Relaxed point defects in CdZnTeSe (R3m)

Each is one defect in a periodic cell, named by the atoms that it adds and removes. Nearby atoms may have rearranged, and its site needn't be the most stable one. Unless it was free, the lattice is the bulk crystal's, which may come from another functional.

One Te vacancy (Cd12Se12Te11Zn12, charge +2), relaxed in r2SCAN:
47
Lattice="-8.6633 2.5009 -7.0633 -2.1658 -8.7531 -7.0633 -10.8291 1.2504 7.0633" pbc="T T T"
Zn -11.338 -3.472 -10.98
Te -13.005 -5.058 -9.86
Cd -17.268 -5.028 -7.072
Cd -12.992 -4.954 -7.026
Cd -10.888 -1.275 -7.042
Cd -8.645 -4.991 -6.392
Se -15.136 -6.262 -6.178
Se -6.433 -6.287 -6.15
Se -17.36 -2.517 -6.196
Se -10.862 1.231 -6.18
Se -10.865 -6.274 -6.141
Se -13.037 -2.489 -6.137
Se -8.663 -2.427 -6.148
Zn -16.812 -2.199 -3.918
Zn -6.505 0.672 -3.914
Zn -15.139 -6.267 -3.759
Zn -10.866 1.222 -3.758
Zn -10.865 -6.275 -3.673
Zn -6.49 -6.274 -3.676
Zn -12.959 -2.5 -3.69
Zn -8.679 -2.485 -3.672
Zn -4.331 -2.491 -3.689
Zn -15.143 1.282 -3.69
Te -6.498 -3.752 -2.86
Te -8.676 -7.488 -2.827
Te -15.136 -3.79 -2.827
Te -10.825 -3.77 -2.827
Te -2.147 -3.728 -2.81
Te -17.354 0.048 -2.828
Te -13.007 -0.006 -2.834
Te -8.71 0.017 -2.797
Te -4.3 0.013 -2.808
Cd -6.513 -3.76 -0.055
Cd -15.145 -3.698 -0.016
Cd -10.825 -3.686 -0.009
Cd -17.276 -0.009 -0.016
Cd -12.99 0.005 -0.022
Cd -8.621 -0.023 0.036
Cd -4.382 -0.039 0.023
Cd -0.055 -0.031 0.002
Se -12.979 -5.014 0.858
Se -6.509 -1.293 0.927
Se -15.144 -1.237 0.925
Se -10.828 -1.221 0.886
Se -17.329 2.524 0.862
Zn -10.841 -1.215 3.306
Te -10.853 1.243 4.251

One Zn vacancy (Cd12Se12Te12Zn11, charge -2), relaxed in r2SCAN:
47
Lattice="-8.6633 2.5009 -7.0633 -2.1658 -8.7531 -7.0633 -10.8291 1.2504 7.0633" pbc="T T T"
Zn -10.836 -3.767 -10.794
Te -13.008 -5.003 -9.896
Te -8.65 -4.993 -9.904
Cd -17.273 -5.011 -7.182
Cd -8.76 -5.062 -7.056
Cd -12.892 -5.072 -7.047
Cd -15.154 -1.254 -7.046
Cd -10.83 -1.277 -7.043
Se -6.506 -6.241 -6.154
Se -17.334 -2.51 -6.165
Se -15.151 -6.244 -6.146
Se -12.998 -2.53 -6.143
Se -8.653 -2.522 -6.148
Se -10.84 1.239 -6.148
Se -10.823 -6.256 -6.029
Zn -15.101 -6.322 -3.667
Zn -6.575 -6.31 -3.667
Zn -17.288 -2.482 -3.714
Zn -12.874 -2.54 -3.657
Zn -8.75 -2.543 -3.658
Zn -4.345 -2.51 -3.693
Zn -10.835 1.24 -3.684
Zn -6.515 1.256 -3.732
Zn -15.134 1.369 -3.65
Te -8.793 -7.405 -2.881
Te -10.81 -3.92 -2.882
Te -15.138 -3.765 -2.838
Te -6.505 -3.76 -2.824
Te -2.17 -3.769 -2.826
Te -17.323 0.017 -2.833
Te -13.007 -0.01 -2.823
Te -8.663 -0.016 -2.831
Te -4.352 0.001 -2.827
Cd -10.806 -3.707 -0.117
Cd -15.147 -3.768 -0.005
Cd -17.332 0.011 -0.001
Cd -12.956 0.015 0.012
Cd -4.353 0.002 0.02
Cd -8.667 0.111 0.02
Se -12.969 -5.013 0.884
Se -15.153 -1.252 0.907
Se -10.811 -1.255 0.924
Se -6.519 -1.25 0.924
Se -17.32 2.521 0.883
Zn -10.85 -1.167 3.406
Te -10.738 1.303 4.19
Cd -10.853 1.232 6.956

One Zn vacancy (Cd12Se12Te12Zn11, charge -1, atomic moments summing to 0.7 μB), relaxed in r2SCAN:
47
Lattice="-8.6633 2.5009 -7.0633 -2.1658 -8.7531 -7.0633 -10.8291 1.2504 7.0633" pbc="T T T"
Zn -10.81 -3.742 -10.784
Te -13.013 -4.977 -9.905
Te -8.654 -5 -9.883
Cd -17.286 -5.006 -7.185
Cd -12.903 -5.064 -7.06
Cd -4.342 -5.026 -7.057
Cd -6.52 -1.256 -7.057
Cd -8.789 -5.082 -7.032
Cd -15.16 -1.257 -7.03
Cd -10.838 -1.277 -7.033
Se -15.161 -6.243 -6.167
Se -6.532 -6.248 -6.15
Se -17.342 -2.516 -6.162
Se -8.673 -2.542 -6.151
Se -10.826 1.246 -6.159
Se -13.003 -2.531 -6.144
Se -10.87 -6.283 -6.014
Zn -6.582 -6.297 -3.67
Zn -15.103 -6.249 -3.711
Zn -8.742 -2.555 -3.672
Zn -17.298 -2.486 -3.716
Zn -12.868 -2.519 -3.662
Zn -4.333 -2.503 -3.711
Zn -10.797 1.261 -3.69
Zn -6.478 1.26 -3.725
Zn -15.109 1.364 -3.657
Te -8.832 -7.414 -2.885
Te -10.835 -3.945 -2.883
Te -6.509 -3.76 -2.816
Te -15.137 -3.741 -2.83
Te -2.153 -3.729 -2.822
Te -17.303 0.01 -2.828
Te -12.981 0.003 -2.831
Te -8.644 -0.035 -2.843
Te -4.309 -0.006 -2.82
Cd -10.808 -3.723 -0.117
Cd -12.969 0.009 0.004
Cd -4.356 -0.003 0.033
Cd -8.663 0.1 0.003
Se -12.979 -4.995 0.895
Se -15.165 -1.258 0.899
Se -10.816 -1.261 0.896
Se -6.522 -1.253 0.923
Se -17.309 2.504 0.892
Zn -10.789 -1.2 3.352
Te -10.771 1.287 4.214
Cd -10.821 1.251 7.034

One interstitial Se atom (Cd12Se13Te12Zn12, charge -2), relaxed in r2SCAN:
49
Lattice="-8.6633 2.5009 -7.0633 -2.1658 -8.7531 -7.0633 -10.8291 1.2504 7.0633" pbc="T T T"
Zn -10.797 -3.755 -10.877
Te -8.699 -5.019 -9.905
Te -12.997 -4.9 -9.886
Cd -12.938 -4.996 -7.068
Cd -8.629 -4.982 -7.068
Cd -10.949 -1.177 -7.086
Cd -17.275 -4.965 -7.014
Cd -4.377 -4.999 -6.982
Cd -6.518 -1.291 -6.987
Cd -15.115 -1.225 -7.034
Se -15.11 -6.277 -6.265
Se -6.526 -6.374 -6.243
Se -8.784 -2.463 -6.245
Se -10.785 -6.227 -6.148
Se -17.292 -2.483 -6.103
Se -10.648 1.354 -5.976
Se -13.022 -2.682 -5.923
Zn -6.591 -6.327 -3.807
Zn -15.107 -6.133 -3.834
Zn -8.784 -2.535 -3.809
Zn -6.485 1.286 -3.815
Zn -10.834 -6.247 -3.696
Zn -17.348 -2.51 -3.655
Zn -10.697 1.331 -3.576
Zn -13.022 -2.519 -3.549
Zn -4.325 -2.488 -3.461
Zn -15.188 1.246 -3.545
Te -6.744 -3.885 -3.029
Te -1.946 -3.813 -3.037
Te -4.273 0.23 -3.037
Te -8.701 -7.51 -2.762
Te -10.862 -3.771 -2.759
Te -12.941 0.03 -2.797
Te -8.579 -0.046 -2.827
Te -15.195 -3.725 -2.738
Te -17.324 -0.035 -2.745
Se -4.392 -2.536 -1.021
Cd -12.971 -7.49 -0.085
Cd -13.099 -0.067 0.013
Cd -4.328 -0.142 -0.019
Cd -8.624 0.045 -0.008
Cd -10.77 -3.729 0.051
Se -12.975 -5 0.812
Se -10.819 -1.199 0.8
Se -17.313 2.516 0.811
Se -15.215 -1.281 1.027
Se -6.664 -1.184 1.143
Zn -10.709 -1.263 3.232
Te -10.844 1.244 4.15

One interstitial Se atom (Cd12Se13Te12Zn12, charge -1, atomic moments summing to 0.7 μB), loosely relaxed in r2SCAN:
49
Lattice="-8.6633 2.5009 -7.0633 -2.1658 -8.7531 -7.0633 -10.8291 1.2504 7.0633" pbc="T T T"
Zn -10.768 -3.76 -10.85
Te -12.948 -4.956 -9.901
Te -8.672 -5.007 -9.865
Cd -11.021 -1.257 -7.178
Cd -12.936 -5.019 -7.079
Cd -17.301 -4.995 -7.005
Cd -8.618 -4.975 -7.024
Cd -4.38 -5.032 -6.974
Cd -6.549 -1.279 -6.975
Cd -15.177 -1.261 -6.803
Se -6.526 -6.39 -6.212
Se -15.116 -6.258 -6.242
Se -8.8 -2.457 -6.209
Se -10.784 -6.229 -6.138
Se -17.354 -2.516 -6.07
Se -10.806 1.264 -6.128
Se -13.004 -2.686 -5.923
Zn -6.499 -6.359 -3.769
Zn -15.059 -6.094 -3.814
Zn -8.762 -2.453 -3.767
Zn -6.474 1.309 -3.788
Zn -10.803 -6.242 -3.688
Zn -10.762 1.288 -3.689
Zn -17.331 -2.493 -3.621
Zn -4.155 -2.396 -3.621
Zn -12.967 -2.519 -3.537
Zn -15.168 1.288 -3.532
Te -6.684 -3.86 -3.035
Te -1.903 -3.79 -3.022
Te -4.23 0.253 -3.023
Te -12.944 0.032 -2.803
Te -8.601 0.016 -2.838
Te -8.661 -7.475 -2.748
Te -10.811 -3.766 -2.75
Te -15.159 -3.701 -2.734
Te -17.292 -0.011 -2.735
Se -4.64 -2.674 -1.205
Cd -4.434 -0.161 -0.115
Cd -13.058 -0.037 0.011
Cd -8.645 0.052 -0.014
Cd -10.809 -3.729 0.059
Se -12.988 -5.032 0.844
Se -10.813 -1.207 0.827
Se -17.352 2.522 0.842
Se -15.2 -1.272 0.96
Se -6.661 -1.168 1.146
Zn -10.657 -1.224 3.257
Te -10.818 1.267 4.171
Cd -10.865 1.231 6.987

One interstitial Te atom (Cd12Se12Te13Zn12, charge -2), loosely relaxed in r2SCAN:
49
Lattice="-8.6633 2.5009 -7.0633 -2.1658 -8.7531 -7.0633 -10.8291 1.2504 7.0633" pbc="T T T"
Zn -10.81 -3.678 -10.767
Te -13.043 -4.934 -9.898
Te -8.731 -5.04 -9.841
Cd -10.814 -0.988 -7.551
Cd -17.259 -5.027 -7.031
Cd -8.612 -4.948 -6.975
Cd -12.961 -4.79 -7.004
Cd -6.533 -1.307 -7.002
Cd -4.402 -5.069 -6.854
Se -8.905 -2.353 -6.474
Cd -15.001 -1.365 -6.466
Se -6.557 -6.467 -6.25
Se -10.804 -6.209 -6.152
Se -15.087 -6.231 -6.136
Se -10.752 1.3 -6.147
Se -17.295 -2.564 -6.02
Se -12.838 -2.658 -5.504
Zn -9.178 -2.394 -4.036
Zn -6.601 -6.224 -3.802
Zn -6.467 1.254 -3.753
Zn -15.147 -6.29 -3.695
Zn -10.815 -6.196 -3.697
Zn -4.537 -2.622 -3.698
Zn -10.803 1.344 -3.683
Te -7.069 -3.7 -3.591
Zn -17.387 -2.554 -3.582
Zn -15.036 1.277 -3.602
Te -1.787 -3.611 -3.382
Zn -13.14 -2.645 -3.186
Te -4.337 -0.066 -2.933
Te -8.653 0.005 -2.944
Te -8.682 -7.496 -2.774
Te -17.168 -0.037 -2.783
Te -12.917 0.002 -2.722
Te -15.329 -3.881 -2.603
Te -10.881 -3.794 -2.598
Te -4.6 -3.953 -1.475
Cd -4.309 -0.215 -0.12
Cd -8.457 0.102 -0.142
Cd -12.951 -7.483 -0.04
Cd -12.951 0.001 0.09
Cd -10.728 -3.708 0.191
Se -10.612 -1.125 0.728
Se -12.953 -5.018 0.89
Se -15.151 -1.258 0.879
Se -17.292 2.492 0.864
Se -6.483 -1.231 1.023
Zn -10.429 -1.191 3.154
Te -10.774 1.239 4.197

Cd in place of one Se atom (Cd13Se11Te12Zn12, charge +4), relaxed in r2SCAN:
48
Lattice="-8.6633 2.5009 -7.0633 -2.1658 -8.7531 -7.0633 -10.8291 1.2504 7.0633" pbc="T T T"
Zn -10.837 -3.565 -10.814
Te -8.551 -4.929 -9.998
Te -13.117 -4.919 -9.941
Cd -10.826 -6.248 -9.199
Cd -8.049 -4.65 -7.283
Cd -13.591 -4.682 -7.197
Cd -10.847 -1.221 -7.056
Cd -17.335 -5.032 -6.958
Cd -4.278 -4.988 -6.987
Cd -15.113 -1.23 -6.964
Cd -6.458 -1.211 -6.982
Cd -8.713 2.471 -7.029
Se -17.308 -2.494 -6.178
Se -15.197 -6.324 -6.083
Se -6.461 -6.295 -6.126
Se -12.954 -2.477 -6.071
Se -8.68 -2.452 -6.125
Se -10.847 1.238 -6.109
Zn -6.79 -6.051 -3.76
Zn -8.634 -2.852 -3.758
Zn -16.982 -2.301 -3.819
Zn -4.289 -2.468 -3.72
Zn -10.97 1.171 -3.715
Zn -6.336 1.166 -3.748
Zn -15.16 -6.213 -3.647
Zn -13.023 -2.516 -3.632
Zn -15.193 1.233 -3.633
Zn -10.867 -6.278 -3.004
Te -8.652 -0.144 -2.876
Te -8.654 -7.534 -2.751
Te -15.141 -3.766 -2.75
Te -2.16 -3.69 -2.78
Te -13.045 -0.026 -2.781
Te -4.278 -0.018 -2.778
Te -10.849 -3.733 -2.749
Te -6.428 -3.712 -2.741
Te -17.33 0.022 -2.745
Cd -8.678 -0.683 -0.134
Cd -13.043 -0.033 0
Cd -4.314 -0.035 0.008
Cd -10.857 -3.748 0.11
Se -12.997 -5.046 0.926
Se -15.176 -1.26 0.936
Se -17.364 2.522 0.929
Se -10.904 -1.249 0.981
Se -6.451 -1.238 0.992
Zn -10.794 -1.271 3.416
Te -10.89 1.216 4.28

Cd in place of one Se atom (Cd13Se11Te12Zn12, charge -2), relaxed in r2SCAN:
48
Lattice="-8.6633 2.5009 -7.0633 -2.1658 -8.7531 -7.0633 -10.8291 1.2504 7.0633" pbc="T T T"
Zn -10.879 -3.842 -10.768
Te -8.529 -4.925 -10.133
Te -12.976 -5.023 -9.685
Cd -17.375 -4.962 -7.288
Cd -8.358 -4.821 -7.256
Cd -10.586 -6.158 -7.026
Cd -10.787 -1.256 -7.049
Cd -8.701 2.481 -7.038
Se -17.269 -2.472 -6.339
Se -15.337 -6.24 -6.172
Se -6.344 -6.228 -6.164
Cd -12.93 -5.012 -6.21
Se -8.568 -2.381 -6.156
Se -13.006 -2.363 -6.141
Se -10.842 1.244 -6.108
Zn -11.408 -6.591 -4.525
Zn -17.228 -2.436 -3.906
Zn -15.298 -6.286 -3.722
Zn -6.443 -6.34 -3.68
Zn -12.903 -2.454 -3.692
Zn -4.359 -2.507 -3.732
Zn -8.714 -2.409 -3.67
Zn -15.069 1.304 -3.7
Zn -6.6 1.251 -3.707
Zn -10.769 1.295 -3.636
Te -8.802 -7.409 -3.034
Te -10.816 -3.92 -3.028
Te -6.525 -3.768 -2.926
Te -15.135 -3.741 -2.902
Te -17.305 0.028 -2.903
Te -2.241 -3.829 -2.818
Te -12.961 0.018 -2.774
Te -4.434 -0.016 -2.818
Te -8.68 0.037 -2.627
Cd -10.816 -3.826 -0.22
Cd -15.058 -3.74 -0.067
Cd -6.445 -3.732 -0.143
Cd -17.273 0.087 -0.066
Cd -12.971 0.022 0.04
Cd -4.317 0.038 0.015
Se -12.956 -5.019 0.88
Se -10.929 -1.422 0.895
Se -6.379 -1.343 0.917
Se -15.163 -1.246 0.873
Cd -8.656 0.017 0.88
Se -17.32 2.548 0.878
Zn -10.933 -1.346 3.345
Te -11.015 1.147 4.257

Cd in place of one Se atom (Cd13Se11Te12Zn12, charge -4), relaxed in r2SCAN:
48
Lattice="-8.6633 2.5009 -7.0633 -2.1658 -8.7531 -7.0633 -10.8291 1.2504 7.0633" pbc="T T T"
Zn -10.823 -3.853 -10.863
Te -8.577 -4.953 -9.968
Te -13.013 -5.017 -9.945
Cd -10.843 -6.274 -8.112
Cd -17.249 -4.943 -7.052
Cd -10.931 -1.394 -7.056
Cd -8.823 2.404 -7.063
Cd -14.864 -1.081 -7.002
Cd -8.96 -5.161 -6.37
Se -6.419 -6.252 -6.285
Se -17.175 -2.415 -6.259
Se -8.618 -2.421 -6.279
Se -12.983 -2.799 -6.202
Se -11.003 1.151 -6.234
Se -15.21 -6.3 -6.117
Cd -12.494 -5.523 -5.961
Zn -10.39 -6.004 -4.341
Zn -6.454 -6.275 -3.834
Zn -17.276 -2.471 -3.832
Zn -12.925 -2.528 -3.777
Zn -8.668 -2.448 -3.829
Zn -15.155 1.328 -3.78
Zn -10.838 1.255 -3.792
Zn -6.578 1.309 -3.807
Zn -15.201 -6.371 -3.673
Zn -4.382 -2.533 -3.744
Te -15.139 -3.78 -2.889
Te -6.533 -3.769 -2.873
Te -2.24 -3.834 -2.851
Te -17.342 0.032 -2.891
Te -13.035 -0.02 -2.876
Te -8.688 0.002 -2.892
Te -4.44 -0.026 -2.858
Te -8.608 -7.469 -2.788
Te -10.775 -3.723 -2.79
Cd -15.083 -3.781 -0.06
Cd -17.303 0.083 -0.063
Cd -10.744 -3.729 0.009
Cd -12.998 -0.003 -0.007
Cd -4.506 -0.018 0.003
Se -12.932 -5.056 0.817
Se -17.333 2.581 0.811
Se -15.192 -1.273 0.854
Se -10.899 -1.283 0.943
Se -6.75 -1.095 0.858
Cd -8.875 0.68 1.115
Zn -10.952 -1.228 3.388
Te -10.856 1.232 4.301

Cd in place of one Se atom (Cd13Se11Te12Zn12, charge -3, atomic moments summing to 0.5 μB), relaxed in r2SCAN:
48
Lattice="-8.6633 2.5009 -7.0633 -2.1658 -8.7531 -7.0633 -10.8291 1.2504 7.0633" pbc="T T T"
Zn -10.827 -3.808 -10.902
Te -13.033 -4.993 -10.027
Te -8.64 -4.991 -9.984
Cd -10.958 -6.327 -8.311
Cd -4.386 -5.011 -7.093
Cd -10.858 -1.359 -7.065
Cd -6.526 -1.3 -7.095
Cd -17.194 -5.012 -7.034
Cd -15.031 -1.178 -7.031
Cd -8.704 2.475 -7.019
Se -6.61 -6.196 -6.275
Cd -9.281 -5.357 -6.275
Se -8.667 -2.624 -6.269
Se -10.92 1.196 -6.289
Se -12.994 -2.626 -6.183
Se -17.271 -2.471 -6.239
Se -15.035 -6.22 -6.138
Cd -12.315 -5.291 -6.042
Zn -10.839 -6.254 -3.977
Zn -10.823 1.256 -3.852
Zn -6.531 -6.257 -3.829
Zn -17.313 -2.49 -3.807
Zn -8.685 -2.527 -3.823
Zn -6.544 1.282 -3.846
Zn -15.174 -6.302 -3.708
Zn -12.945 -2.478 -3.745
Zn -4.347 -2.509 -3.738
Zn -15.113 1.287 -3.745
Te -8.674 -0.032 -2.966
Te -15.157 -3.751 -2.872
Te -6.512 -3.761 -2.869
Te -2.191 -3.801 -2.869
Te -17.321 0.005 -2.873
Te -4.39 0.002 -2.87
Te -8.654 -7.481 -2.774
Te -10.809 -3.754 -2.775
Te -12.977 0.01 -2.825
Cd -10.771 -3.635 0.03
Cd -12.915 0.044 0.044
Cd -4.44 0.024 -0.002
Se -12.984 -4.968 0.784
Se -17.29 2.487 0.779
Se -15.138 -1.242 0.864
Se -10.734 -1.159 0.92
Se -6.606 -1.191 0.879
Cd -8.567 0.737 1.03
Zn -10.876 -1.235 3.351
Te -10.845 1.241 4.31

Cd in place of one Te atom (Cd13Se12Te11Zn12, charge +4), relaxed in r2SCAN:
48
Lattice="-8.6633 2.5009 -7.0633 -2.1658 -8.7531 -7.0633 -10.8291 1.2504 7.0633" pbc="T T T"
Zn -11.425 -3.438 -10.914
Te -13.022 -5.08 -9.824
Cd -17.087 -5.096 -7.184
Cd -4.502 -4.823 -7.102
Cd -6.432 -1.479 -7.104
Cd -12.966 -4.965 -7.014
Cd -10.889 -1.308 -7.002
Cd -8.643 -4.991 -6.361
Se -17.313 -2.487 -6.164
Se -15.082 -6.281 -6.112
Se -10.856 -6.267 -6.12
Se -6.427 -6.289 -6.103
Se -13.03 -2.523 -6.086
Se -8.66 -2.422 -6.103
Se -10.931 1.188 -6.127
Cd -19.471 -3.733 -5.439
Zn -16.718 -2.151 -3.842
Zn -6.526 0.585 -3.849
Zn -15.178 -6.298 -3.704
Zn -10.879 -6.283 -3.672
Zn -12.959 -2.478 -3.65
Zn -10.882 1.218 -3.717
Zn -15.125 1.268 -3.65
Zn -6.478 -6.29 -3.638
Zn -8.682 -2.472 -3.639
Zn -4.343 -2.505 -3.599
Te -8.689 -7.489 -2.854
Te -10.829 -3.781 -2.857
Te -15.105 -3.814 -2.792
Te -6.52 -3.768 -2.845
Te -2.157 -3.733 -2.755
Te -13.011 -0.009 -2.799
Te -8.743 0.009 -2.759
Te -4.313 0 -2.751
Te -17.356 0.079 -2.796
Cd -6.264 -3.617 -0.103
Cd -10.802 -3.494 -0.126
Cd -0.219 -0.13 -0.079
Cd -12.962 0.023 -0.017
Cd -8.616 0.008 0.051
Cd -4.408 -0.026 0.066
Se -12.99 -5.003 0.89
Se -10.817 -1.164 0.947
Se -17.323 2.513 0.892
Se -6.534 -1.269 0.978
Se -15.092 -1.205 1.011
Zn -10.88 -1.237 3.354
Te -10.858 1.236 4.238

Cd in place of one Te atom (Cd13Se12Te11Zn12, charge -2), relaxed in r2SCAN:
48
Lattice="-8.6633 2.5009 -7.0633 -2.1658 -8.7531 -7.0633 -10.8291 1.2504 7.0633" pbc="T T T"
Cd -10.787 -6.236 -13.986
Zn -10.443 -3.494 -10.727
Te -12.82 -4.927 -9.888
Cd -8.664 -5.015 -9.804
Cd -8.929 -5.181 -7.203
Cd -4.425 -5.042 -7.158
Cd -17.362 -5.09 -7.087
Cd -12.991 -5.017 -7.078
Cd -6.585 -1.301 -7.148
Cd -10.764 -1.255 -7.008
Se -17.3 -2.479 -6.54
Se -12.992 -2.497 -6.163
Se -15.168 -6.26 -6.124
Se -6.558 -6.236 -6.109
Se -8.675 -2.583 -6.121
Se -10.81 1.247 -6.067
Se -10.986 -6.352 -5.969
Zn -17.738 -2.681 -4.181
Zn -4.341 -2.502 -3.79
Zn -6.388 -6.316 -3.685
Zn -13.1 -2.513 -3.701
Zn -8.665 -2.4 -3.7
Zn -15.208 1.177 -3.7
Zn -10.828 -6.252 -3.55
Zn -15.122 -6.222 -3.647
Zn -10.736 1.296 -3.606
Zn -6.13 1.416 -3.621
Te -6.493 -3.754 -2.908
Te -15.355 -3.687 -2.936
Te -10.877 -3.687 -2.861
Te -17.363 -0.165 -2.933
Te -8.626 -7.568 -2.846
Te -2.193 -3.591 -2.776
Te -4.207 -0.105 -2.771
Te -12.972 0.008 -2.823
Te -8.521 0.076 -2.817
Cd -6.391 -3.689 -0.111
Cd -10.925 -3.737 -0.044
Cd -13.003 -0.003 0.014
Cd -8.675 -0.005 -0.008
Cd -4.284 0.044 0.06
Se -15.193 -1.266 0.832
Se -13.07 -4.943 0.918
Se -10.846 -1.258 0.938
Se -6.484 -1.249 0.902
Se -17.311 2.405 0.934
Zn -10.79 -1.22 3.414
Te -10.824 1.259 4.363

Cd in place of one Te atom (Cd13Se12Te11Zn12, charge -4), relaxed in r2SCAN:
48
Lattice="-8.6633 2.5009 -7.0633 -2.1658 -8.7531 -7.0633 -10.8291 1.2504 7.0633" pbc="T T T"
Zn -10.403 -4.471 -10.913
Zn -9.195 -6.874 -10.844
Te -12.965 -5.046 -9.823
Cd -8.247 -4.866 -9.614
Cd -10.703 -1.291 -7.19
Cd -8.711 -5.17 -7.084
Cd -17.414 -5.002 -7.012
Cd -13 -5.037 -7.021
Se -17.223 -2.425 -6.372
Se -12.92 -2.493 -6.188
Se -10.874 1.199 -6.155
Se -15.219 -6.253 -6.144
Se -8.63 -2.536 -6.088
Se -10.93 -6.325 -5.987
Se -6.406 -6.267 -6.003
Zn -17.444 -2.427 -3.918
Zn -15.342 -6.189 -3.658
Zn -12.929 -2.541 -3.726
Zn -8.598 -2.502 -3.678
Zn -10.884 1.233 -3.672
Zn -15.146 1.382 -3.718
Zn -10.977 -6.341 -3.57
Zn -6.39 -6.215 -3.587
Zn -4.025 -2.317 -3.564
Te -2.101 -4.104 -2.914
Te -15.134 -3.658 -2.935
Te -6.348 -3.661 -2.868
Te -17.252 0.089 -2.919
Te -4.612 0.241 -2.899
Te -8.661 -7.409 -2.788
Te -10.786 -3.796 -2.828
Te -13.047 -0.016 -2.846
Te -8.746 -0.042 -2.784
Cd -15.203 -3.711 -0.085
Cd -6.367 -3.665 -0.071
Cd -17.328 -0.069 -0.065
Cd -4.271 0.104 -0.119
Cd -10.864 -3.804 0.002
Cd -13.028 -0.007 -0.003
Cd -8.695 0.001 0.025
Cd -0.04 -0.042 -0.034
Se -13.057 -5.033 0.808
Se -17.393 2.434 0.848
Se -10.869 -1.29 0.91
Se -6.447 -1.175 0.885
Se -15.149 -1.244 0.96
Zn -10.907 -1.382 3.396
Te -11.033 1.162 4.219

Cd in place of one Te atom (Cd13Se12Te11Zn12, charge +3, atomic moments summing to 0.5 μB), relaxed in r2SCAN:
48
Lattice="-8.6633 2.5009 -7.0633 -2.1658 -8.7531 -7.0633 -10.8291 1.2504 7.0633" pbc="T T T"
Zn -11.315 -3.484 -10.912
Te -13.008 -5.067 -9.848
Cd -17.188 -5.049 -7.167
Cd -12.977 -4.969 -7.023
Cd -10.892 -1.285 -7.03
Cd -8.623 -4.978 -6.417
Se -15.122 -6.263 -6.159
Se -17.369 -2.523 -6.185
Se -10.882 1.218 -6.166
Se -10.842 -6.259 -6.145
Se -6.42 -6.293 -6.14
Se -13.038 -2.508 -6.123
Se -8.658 -2.413 -6.135
Cd -19.46 -3.733 -4.625
Zn -6.505 0.705 -3.851
Zn -16.932 -2.268 -3.807
Zn -15.158 -6.269 -3.74
Zn -10.855 -6.267 -3.686
Zn -6.473 -6.277 -3.674
Zn -12.989 -2.478 -3.684
Zn -8.677 -2.464 -3.669
Zn -4.351 -2.509 -3.654
Zn -15.134 1.245 -3.684
Zn -10.871 1.223 -3.745
Te -8.671 -7.506 -2.873
Te -10.838 -3.758 -2.872
Te -15.138 -3.798 -2.8
Te -6.523 -3.764 -2.844
Te -2.154 -3.719 -2.79
Te -17.355 0.049 -2.799
Te -13.004 -0.006 -2.814
Te -8.72 0.025 -2.784
Te -4.297 -0.004 -2.789
Cd -6.427 -3.713 -0.058
Cd -10.804 -3.603 -0.1
Cd -0.128 -0.074 -0.079
Cd -15.194 -3.664 -0.002
Cd -17.266 -0.074 -0.003
Cd -12.973 0.014 -0.014
Cd -8.624 -0.001 0.041
Cd -4.392 -0.041 0.036
Se -12.923 -5.036 0.882
Se -6.526 -1.286 0.941
Se -10.82 -1.206 0.909
Se -17.32 2.581 0.88
Se -15.12 -1.227 0.962
Zn -10.846 -1.234 3.329
Te -10.849 1.244 4.211

Cd in place of one Te atom (Cd13Se12Te11Zn12, charge -3, atomic moments summing to 0.5 μB), relaxed in r2SCAN:
48
Lattice="-8.6633 2.5009 -7.0633 -2.1658 -8.7531 -7.0633 -10.8291 1.2504 7.0633" pbc="T T T"
Zn -10.396 -4.469 -11.074
Zn -9.247 -6.934 -10.787
Te -12.884 -5.059 -9.833
Cd -8.33 -4.844 -9.642
Cd -10.722 -1.304 -7.184
Cd -8.572 -5.235 -7.082
Cd -6.513 -1.279 -7.068
Cd -17.395 -4.993 -7.012
Cd -12.97 -5.043 -7.024
Se -17.259 -2.435 -6.264
Se -12.941 -2.505 -6.176
Se -10.853 1.182 -6.159
Se -15.199 -6.243 -6.149
Se -8.632 -2.583 -6.13
Se -10.863 -6.31 -6.034
Se -6.356 -6.327 -5.978
Zn -17.472 -2.267 -3.799
Zn -15.325 -6.192 -3.661
Zn -12.973 -2.537 -3.716
Zn -8.631 -2.532 -3.715
Zn -10.884 1.221 -3.677
Zn -15.123 1.395 -3.724
Zn -10.922 -6.321 -3.615
Zn -6.337 -6.235 -3.557
Zn -4.117 -2.369 -3.592
Te -2.131 -4.021 -2.923
Te -15.213 -3.641 -2.921
Te -17.262 0.194 -2.854
Te -4.564 0.172 -2.888
Te -8.626 -7.4 -2.78
Te -10.814 -3.793 -2.838
Te -6.397 -3.688 -2.85
Te -8.769 -0.084 -2.787
Te -13.054 -0.014 -2.84
Cd -15.232 -3.702 -0.089
Cd -4.271 0.046 -0.109
Cd -10.835 -3.788 -0.013
Cd -6.414 -3.708 -0.041
Cd -13.024 0.002 -0.002
Cd -8.689 -0.001 0.025
Se -13.056 -5.026 0.72
Se -10.867 -1.283 0.903
Se -15.159 -1.24 0.949
Se -6.46 -1.202 0.888
Se -17.386 2.473 0.897
Zn -10.923 -1.329 3.382
Te -10.989 1.208 4.193
Cd -10.861 1.189 6.995
